Relaxed structures from a DFT study of interstitial B in a stack of amorphous Al2O3 between Mo(110) electrodes with 6.2 more O per nm²

They can include metastable forms and reference structures, such as a clean host or a free molecule. Learned potentials proposed many of the starting structures, and made any amorphous part.

A periodic cell (Al66BMo80O113), relaxed in r2SCAN:
260
Lattice="10.3305 0 0 -0.961 10.8722 0 -0.2995 -0.2662 28.168" pbc="T T T"
Mo 9.358 2.986 0.008
Mo 8.781 5.831 0.015
Mo 3.404 9.95 0.034
Mo 6.865 1.126 0.089
Mo 4.227 1.683 0.077
Mo 1.039 5.287 0.091
Mo 0.8 10.632 0.071
Mo 3.553 7.25 0.154
Mo 2.654 3.455 2.147
Mo 7.43 7.539 2.148
Mo -0.48 9.582 2.105
Mo 7.244 10.188 2.106
Mo 2.909 0.729 2.177
Mo 0.265 1.419 2.234
Mo 7.915 2.042 2.182
Mo 5.289 2.746 2.227
Mo -0.031 4.098 2.235
Mo 7.666 4.809 2.159
Mo 5.045 5.464 2.226
Mo 2.403 6.161 2.192
Mo -0.254 6.896 2.205
Mo 4.81 8.186 2.168
Mo 2.125 8.894 2.24
Mo 4.591 10.849 2.221
Mo 9.362 0.392 4.383
Mo 6.769 1.061 4.434
Mo 4.09 1.751 4.43
Mo 1.448 2.406 4.413
Mo 9.119 3.138 4.435
Mo 6.509 3.761 4.429
Mo 3.853 4.47 4.422
Mo 1.202 5.153 4.427
Mo 8.876 5.837 4.444
Mo 6.263 6.497 4.398
Mo 3.603 7.193 4.428
Mo 0.957 7.876 4.383
Mo 8.632 8.561 4.414
Mo 6.009 9.23 4.409
Mo 3.373 9.904 4.414
Mo 0.713 10.573 4.423
Mo 0.251 1.429 6.632
Mo 5.337 2.718 6.626
Mo 2.661 3.432 6.645
Mo 5.043 5.468 6.621
Mo 2.384 6.154 6.608
Mo 7.43 7.586 6.629
Mo 4.802 8.159 6.598
Mo -0.504 9.588 6.589
Mo 5.527 0.023 6.68
Mo 2.904 0.698 6.682
Mo 7.94 2.074 6.69
Mo -0.004 4.107 6.665
Mo 7.659 4.829 6.68
Mo -0.269 6.851 6.676
Mo 2.147 8.85 6.67
Mo 7.203 10.282 6.67
Mo 3.819 4.281 8.666
Mo 6.017 9.284 8.734
Mo 9.571 0.465 8.848
Mo 4.113 1.612 8.841
Mo 1.264 5.093 8.836
Mo 8.839 5.907 8.751
Mo 6.167 6.507 8.799
Mo 0.874 7.982 8.779
Mo 3.511 9.684 8.838
Mo 0.763 10.531 8.839
Mo 1.478 2.355 8.892
Mo 9.169 3.261 8.877
Mo 6.516 3.669 8.896
Mo 3.494 7.095 8.886
Mo 8.676 8.631 8.917
Mo 6.723 1.249 9.171
O -0.337 4.963 10.142
O 7.475 10.038 10.141
O 4.91 0.307 10.241
O 2.556 1.085 10.17
O 2.305 3.867 10.24
O 1.684 6.675 10.178
O 7.744 7.063 10.155
O -0.115 2.111 10.286
B 4.994 7.94 10.381
O 4.801 6.483 10.586
O 6.433 4.155 10.957
O 7.295 1.319 11.38
Al 0.318 6.488 11.445
O 5.485 8.669 11.44
Al 3.678 0.362 11.634
Al 2.704 3.275 11.823
Al 5.347 5.149 11.93
Al 7.68 7.145 11.937
Al 7.199 10.646 11.858
Al 7.282 2.975 12
Al -0.103 2.065 12.067
O 3.978 2.071 12.134
O 0.563 8.135 12.174
O 9.864 0.345 12.258
O 9.05 6.146 12.257
O 1.262 10.435 12.333
O 8.137 8.804 12.418
O 8.964 3.269 12.533
Al -0.373 9.7 12.526
O 3.706 4.609 12.599
O 0.994 5.386 12.689
O 6.144 6.537 12.725
O 3.617 10.021 12.768
O 1.397 2.668 12.88
O 3.216 7.285 12.886
Al 4.89 7.868 12.897
Al 2.123 8.856 12.873
O 6.095 3.739 13.315
Al 9.589 4.806 13.379
Al 2.533 5.745 13.447
O 6.592 10.454 13.587
Al 4.695 2.598 13.658
Al 7.821 9.294 14.144
Al 4.785 10.459 14.124
O 5.665 1.354 14.332
O -0.765 9.606 14.349
O 5.1 8.612 14.445
O 8.197 5.302 14.466
O 1.789 8.649 14.585
Al 1.74 3.152 14.758
O 0.091 4.006 14.798
O 3.398 2.456 14.861
Al 6.793 4.289 14.921
O 2.275 5.03 15.056
O 7.467 7.933 15.163
O 8.003 3.003 15.455
O -0.132 6.924 15.464
Al 0.228 8.701 15.524
Al 8.457 6.553 15.626
O 3.714 10.512 15.643
O 5.922 5.817 15.692
Al 5.685 7.69 15.912
Al 2.895 9.028 15.912
Al 4.721 1.483 16.002
O 5.574 3.35 16.13
Al 0.843 5.55 16.14
O 0.981 2.273 16.23
Al 9.623 3.13 16.259
O 3.906 7.698 16.44
Al 7.141 2.608 16.948
O 1.434 9.264 16.861
O 9.282 9.12 17.039
O 6.201 1.111 17.131
O 6.384 9.091 17.109
O -0.414 4.68 17.157
Al 5.605 4.917 17.249
O 8.151 6.636 17.358
O 3.504 1.393 17.497
O 1.741 6.35 17.481
O 8.8 2.103 17.615
Al 1.766 1.704 17.681
Al 7.87 8.341 17.721
O 7.153 4.209 17.828
Al 3.577 6.668 17.82
O 3.912 4.809 17.966
Al 5.723 10.494 17.956
O 5.477 6.649 18.09
Al 0.276 9.561 18.071
Al 8.704 5.218 18.507
O 1.176 0.329 18.639
O 4.203 9.909 18.62
Al 4.179 0.489 18.864
O 1.697 2.98 18.942
Al 1.141 6.798 19.099
O 7.592 0.32 19.338
Al 8.509 1.937 19.348
Al 2.988 4.148 19.277
O 2.978 7.569 19.301
O -0.505 6.329 19.525
O 7.62 8.189 19.512
O 0.353 8.512 19.461
Al 6.303 6.86 19.629
O 9.275 3.766 19.723
O 7.47 5.634 19.914
O 2.175 10.347 19.912
O 5.123 1.349 19.997
O 2.069 5.468 20.061
Al 0.466 3.055 20.21
Al 3.393 9.098 20.176
O -0.315 1.42 20.346
O 7.175 2.722 20.308
Al 9.208 7.848 20.4
Al 1.504 -0.091 20.48
O 3.811 3.5 20.686
O 4.949 6.621 20.744
Al 6.493 0.396 20.816
Al 7.749 4.285 20.951
Al 3.177 6.548 20.981
Al 5.463 2.795 21.059
O 4.769 9.646 21.175
O -0.816 9.82 21.294
O 2.627 8.095 21.693
Al 9.513 0.48 21.85
O 2.014 0.85 21.833
O 1.116 3.551 21.811
O 6.121 4.376 21.877
O 6.937 10.566 21.946
O 6.041 1.524 22.232
Al 2.9 3.798 22.238
O 9.083 7.529 22.19
O 8.877 4.707 22.29
O 3.465 5.488 22.428
Al 5.334 5.909 22.423
O 8.929 2.112 22.451
Al 5.89 9.193 22.469
O 6.275 7.485 22.674
Al -0.351 3.464 22.833
Al -0.983 9.152 23.129
Al 3.014 0.889 23.225
Al 7.392 1.942 23.229
O 3.684 2.582 23.244
Al 8.924 6.137 23.288
Al 2.216 8.54 23.343
O -0.116 0.123 23.488
O 2.844 10.174 23.658
O 0.518 8.574 23.871
O 5.36 9.226 24.174
O 7.115 3.312 24.301
O 0.039 5.786 24.273
O 5.16 5.901 24.319
O 7.926 8.985 24.316
O 0.151 3.016 24.414
O 7.615 6.138 24.443
O 7.393 0.855 24.605
O 2.513 7.301 24.595
Al 6.605 7.686 24.552
Al 0.484 1.253 24.751
O 2.213 1.304 24.768
O 2.559 4.33 24.843
Al 4.133 10.266 24.946
Al 6.457 4.803 25.048
Al 3.496 5.864 25.017
Al 3.537 2.678 25.162
Al 0.688 7.27 25.201
Al 7.523 10.498 25.233
O 4.848 1.13 25.296
Al 0.822 4.461 25.347
Al 6.3 2.148 25.468
O 5.125 3.569 25.713
O 9.901 0.417 25.994
O 1.18 5.985 26.449
O 6.57 7.751 26.437
O -0.406 8.08 26.431
O 4.105 9.426 26.481
O 4.041 5.895 26.738
O 0.315 3.509 26.838
O 7 5.008 26.801
O 7.284 2.327 26.931
O 2.945 2.671 26.938
O 6.731 10.421 26.886
Mo 8.346 7.947 27.862
Mo 5.842 6.381 27.953
Mo 5.642 8.942 27.955
Mo 9.336 0.276 28.062
Mo 0.649 7.553 28.144
Mo 1.293 2.202 28.161
Mo 6.168 3.558 28.15
Mo 3.752 4.268 28.154

A periodic cell (Al66BMo80O113), relaxed in r2SCAN:
260
Lattice="10.3305 0 0 -0.961 10.8722 0 -0.2995 -0.2662 28.168" pbc="T T T"
Mo 1.592 2.472 0
Mo 9.354 2.979 0.017
Mo 6.475 3.836 0.014
Mo 8.789 5.835 0.024
Mo 3.401 9.938 0.041
Mo 6.861 1.123 0.104
Mo 4.225 1.682 0.084
Mo 1.044 5.29 0.098
Mo 0.802 10.611 0.082
Mo 3.558 7.257 0.17
Mo 2.657 3.459 2.145
Mo -0.469 9.58 2.126
Mo 7.249 10.19 2.119
Mo 2.922 0.732 2.191
Mo 0.276 1.415 2.238
Mo 7.928 2.04 2.196
Mo 5.291 2.755 2.24
Mo -0.021 4.102 2.243
Mo 7.668 4.816 2.172
Mo 5.039 5.477 2.248
Mo 2.407 6.165 2.21
Mo -0.251 6.901 2.216
Mo 7.431 7.543 2.163
Mo 4.814 8.19 2.187
Mo 4.601 10.847 2.228
Mo 2.135 8.89 2.272
Mo 9.374 0.388 4.404
Mo 6.783 1.076 4.425
Mo 4.09 1.764 4.417
Mo 1.46 2.416 4.429
Mo 9.129 3.136 4.431
Mo 6.503 3.779 4.439
Mo 3.848 4.49 4.449
Mo 1.215 5.15 4.419
Mo 8.871 5.836 4.443
Mo 6.26 6.519 4.408
Mo 0.983 7.868 4.418
Mo 8.635 8.571 4.437
Mo 6.024 9.235 4.443
Mo 3.387 9.904 4.433
Mo 0.728 10.564 4.448
Mo 3.61 7.212 4.493
Mo 5.566 0.089 6.6
Mo 0.261 1.414 6.632
Mo 5.331 2.765 6.644
Mo 2.655 3.443 6.636
Mo -0.276 6.802 6.622
Mo -0.487 9.58 6.598
Mo 2.916 0.729 6.675
Mo 7.955 2.062 6.672
Mo 0.007 4.089 6.66
Mo 7.66 4.83 6.68
Mo 5.038 5.49 6.668
Mo 2.415 6.158 6.721
Mo 7.426 7.601 6.66
Mo 4.858 8.18 6.701
Mo 2.183 8.882 6.766
Mo 7.179 10.283 6.759
Mo 8.804 5.881 8.75
Mo 9.587 0.48 8.848
Mo 4.131 1.733 8.836
Mo 0.723 7.742 8.766
Mo 8.66 8.631 8.846
Mo 0.812 10.51 8.818
Mo 1.513 2.341 8.896
Mo 9.19 3.216 8.869
Mo 6.58 3.61 8.907
Mo 3.866 4.301 8.866
Mo 1.236 5.027 8.872
Mo 6.056 6.396 8.894
Mo 3.979 9.99 8.856
Mo 3.432 7.13 9.057
Mo 6.827 1.283 9.198
Mo 6.001 8.871 9.262
B 2.296 8.971 9.279
O 2.606 1.052 10.131
O -0.435 4.787 10.069
O 7.707 7.103 10.123
O 7.662 10.032 10.101
O 5.059 0.55 10.282
O -0.076 2.081 10.288
O 2.258 3.811 10.287
O 4.537 5.741 10.286
O 1.577 6.543 10.251
O 6.489 4.102 10.951
O 7.382 1.283 11.358
O 5.832 9.051 11.383
Al 0.305 6.555 11.55
Al 3.71 0.363 11.587
Al 7.112 10.46 11.838
Al 2.652 3.26 11.886
Al 5.291 5.084 11.854
Al 7.642 7.174 11.905
Al 7.293 2.925 12.022
Al -0.143 2.016 12.078
O 3.933 2.063 12.15
O 9.015 6.128 12.198
O 0.541 8.183 12.199
O 9.844 0.304 12.261
O 5.994 6.626 12.424
O 1.308 10.454 12.351
O 8.963 3.253 12.549
O 8.192 8.782 12.466
Al 4.85 8.127 12.569
Al -0.361 9.747 12.56
O 3.683 4.559 12.67
O 0.978 5.418 12.735
O 3.215 7.311 12.706
O 3.685 9.944 12.665
Al 2.129 8.851 12.84
O 1.345 2.652 12.916
O 6.086 3.74 13.297
Al 9.576 4.797 13.371
Al 2.561 5.793 13.439
Al 4.661 2.631 13.657
O 6.632 10.489 13.665
Al 4.823 10.448 14.109
Al 7.858 9.324 14.167
O 5.626 1.349 14.284
O 5.079 8.578 14.287
O 8.17 5.317 14.42
O -0.729 9.64 14.382
O 1.818 8.588 14.557
Al 1.726 3.17 14.77
O 0.084 4.037 14.817
O 3.379 2.459 14.874
Al 6.78 4.289 14.902
O 2.277 5.064 15.05
O 7.462 7.925 15.119
O -0.149 6.918 15.442
O 8.001 3.026 15.45
Al 0.247 8.677 15.506
Al 8.442 6.547 15.607
O 3.724 10.49 15.601
O 5.919 5.819 15.664
Al 5.673 7.691 15.747
Al 2.905 9.01 15.884
Al 4.709 1.472 15.974
O 5.569 3.353 16.104
Al 0.84 5.558 16.128
O 0.973 2.287 16.24
Al 9.618 3.145 16.268
O 3.934 7.691 16.396
O 1.434 9.263 16.829
Al 7.128 2.616 16.935
O 6.376 9.094 17.048
O 9.272 9.089 17.034
O 6.194 1.108 17.099
O -0.413 4.694 17.166
Al 5.598 4.928 17.236
O 8.129 6.623 17.335
O 3.504 1.374 17.478
O 1.737 6.386 17.463
O 8.787 2.114 17.607
Al 1.768 1.7 17.681
Al 7.837 8.326 17.695
O 7.135 4.208 17.829
Al 3.588 6.676 17.796
O 3.887 4.804 17.931
Al 5.732 10.49 17.922
Al 0.264 9.564 18.038
O 5.459 6.621 18.112
Al 8.705 5.234 18.504
O 1.183 0.319 18.638
O 4.22 9.906 18.6
Al 4.2 0.492 18.849
O 1.699 2.976 18.94
Al 1.153 6.824 19.091
O 7.582 0.322 19.317
Al 8.497 1.938 19.336
Al 2.983 4.156 19.262
O 2.981 7.575 19.288
O -0.506 6.39 19.494
O 7.601 8.197 19.493
O 0.366 8.583 19.486
Al 6.297 6.856 19.63
O 9.282 3.794 19.719
O 7.482 5.647 19.917
O 2.218 10.353 19.907
O 5.136 1.361 19.981
O 2.065 5.477 20.052
Al 0.458 3.04 20.199
Al 3.421 9.096 20.158
O -0.353 1.428 20.331
O 7.185 2.73 20.31
Al 9.192 7.886 20.401
Al 0.568 10.667 20.464
O 3.817 3.511 20.671
Al 6.498 0.401 20.806
O 4.945 6.634 20.754
Al 7.762 4.294 20.948
Al 5.471 2.805 21.048
Al 3.175 6.549 20.98
O 4.777 9.649 21.171
O -0.852 9.798 21.293
O 2.625 8.096 21.689
Al 9.52 0.483 21.839
O 1.98 0.773 21.825
O 1.119 3.531 21.802
O 6.125 4.387 21.876
O 6.935 10.577 21.945
O 6.041 1.532 22.225
Al 2.901 3.797 22.219
O 9.076 7.525 22.193
O 8.885 4.706 22.295
O 3.464 5.486 22.429
Al 5.334 5.917 22.424
O 8.935 2.109 22.464
Al 5.891 9.2 22.471
O 6.277 7.491 22.677
Al -0.345 3.459 22.831
Al -0.997 9.146 23.137
Al 2.986 0.873 23.212
Al 7.391 1.939 23.23
O 3.656 2.566 23.228
Al 8.922 6.135 23.293
Al 2.215 8.539 23.341
O -0.131 0.115 23.493
O 2.841 10.174 23.663
O 0.514 8.573 23.871
O 5.353 9.228 24.176
O 7.119 3.313 24.306
O 0.036 5.791 24.285
O 5.162 5.923 24.327
O 7.918 8.98 24.33
O 0.152 3.019 24.418
O 7.613 6.137 24.45
O 7.378 0.854 24.612
O 2.511 7.302 24.599
Al 6.592 7.68 24.556
Al 0.473 1.252 24.749
O 2.202 1.297 24.765
O 2.557 4.333 24.852
Al 4.13 10.273 24.947
Al 6.454 4.804 25.05
Al 3.496 5.865 25.023
Al 3.528 2.673 25.152
Al 0.688 7.275 25.203
Al 7.514 10.499 25.235
O 4.838 1.136 25.306
Al 0.819 4.464 25.351
Al 6.29 2.156 25.471
O 5.11 3.579 25.687
O 9.892 0.42 25.998
O 6.565 7.751 26.45
O -0.397 8.093 26.442
O 1.179 5.993 26.461
O 4.103 9.441 26.49
O 0.314 3.515 26.846
O 6.992 5.009 26.811
O 4.036 5.9 26.75
O 7.262 2.333 26.944
O 2.947 2.671 26.943
O 6.729 10.427 26.897
Mo 8.351 7.952 27.87
Mo 5.846 6.385 27.966
Mo 5.645 8.947 27.966
Mo 9.34 0.282 28.066
Mo 3.772 4.264 28.149
Mo 0.655 7.557 28.152
